Relaxed crystal structures

CsGdMgTe3 (Cmcm), relaxed in r2SCAN:
{"group": "Cmcm", "cell": {"a": 4.568, "b": 17.066, "c": 11.986}, "sites": [["Cs", "4c", 0, 0.2552, 0.25], ["Gd", "4a", 0, 0, 0], ["Mg", "4c", 0, 0.537, 0.25], ["Te", "4c", 0, 0.9399, 0.25], ["Te", "8f", 0, 0.3793, 0.5533]]}

CsGdMgS3 (Cmcm), relaxed in r2SCAN:
{"group": "Cmcm", "cell": {"a": 4.146, "b": 15.484, "c": 10.908}, "sites": [["Cs", "4c", 0, 0.2627, 0.25], ["Gd", "4a", 0, 0, 0], ["Mg", "4c", 0, 0.5396, 0.25], ["S", "4c", 0, 0.9519, 0.25], ["S", "8f", 0, 0.3862, 0.557]]}

GdSb2O4I (P4/mmm), relaxed in r2SCAN:
{"group": "P4/mmm", "cell": {"a": 3.844, "c": 9.55}, "sites": [["Gd", "1a", 0, 0, 0], ["Sb", "2h", 0.5, 0.5, 0.2561], ["O", "4i", 0, 0.5, 0.1498], ["I", "1b", 0, 0, 0.5]]}

GdSb2O4I (P21/c), relaxed in r2SCAN:
{"group": "P2_1/c", "cell": {"a": 9.621, "b": 8.003, "c": 7.932, "beta": 91.86}, "sites": [["Gd", "4e", 0.4856, 0.2348, 0.5037], ["Sb", "4e", 0.7639, 0.9937, 0.2026], ["Sb", "4e", 0.7594, 0.0657, 0.7584], ["O", "4e", 0.6513, 0.0111, 0.9687], ["O", "4e", 0.6232, 0.0035, 0.5846], ["O", "4e", 0.6512, 0.2084, 0.2601], ["O", "4e", 0.6264, 0.8245, 0.2498], ["I", "4e", 0.0388, 0.239, 0.5063]]}

NaGdSe2 (R-3m), relaxed in r2SCAN:
{"group": "R-3m", "cell": {"a": 4.176, "c": 20.763}, "sites": [["Na", "3a", 0, 0, 0], ["Gd", "3b", 0, 0, 0.5], ["Se", "6c", 0, 0, 0.2443]]}

NaGdS2 (R-3m), relaxed in r2SCAN:
{"group": "R-3m", "cell": {"a": 4.023, "c": 19.849}, "sites": [["Na", "3a", 0, 0, 0], ["Gd", "3b", 0, 0, 0.5], ["S", "6c", 0, 0, 0.2434]]}

K2TlGdI6 (C2), relaxed in r2SCAN:
{"group": "C2", "cell": {"a": 8.647, "b": 14.578, "c": 8.306, "beta": 110.8}, "sites": [["K", "2a", 0, 0, 0], ["K", "2a", 0, 0.329, 0], ["Tl", "2b", 0, 0.8393, 0.5], ["Gd", "2a", 0, 0.6616, 0], ["I", "4c", 0.2085, 0.6646, 0.766], ["I", "4c", 0.2254, 0.8103, 0.23], ["I", "4c", 0.2285, 0.5145, 0.2303]]}

K2TlGdI6 (P21/c), relaxed in r2SCAN:
{"group": "P2_1/n", "cell": {"a": 8.177, "b": 9.051, "c": 12.085, "beta": 91.55}, "sites": [["Gd", "2a", 0, 0, 0], ["Tl", "2d", 0, 0, 0.5], ["K", "4e", 0.5447, 0.8979, 0.2482], ["I", "4e", 0.143, 0.0476, 0.2345], ["I", "4e", 0.6912, 0.1684, 0.0626], ["I", "4e", 0.1541, 0.2937, 0.9287]]}
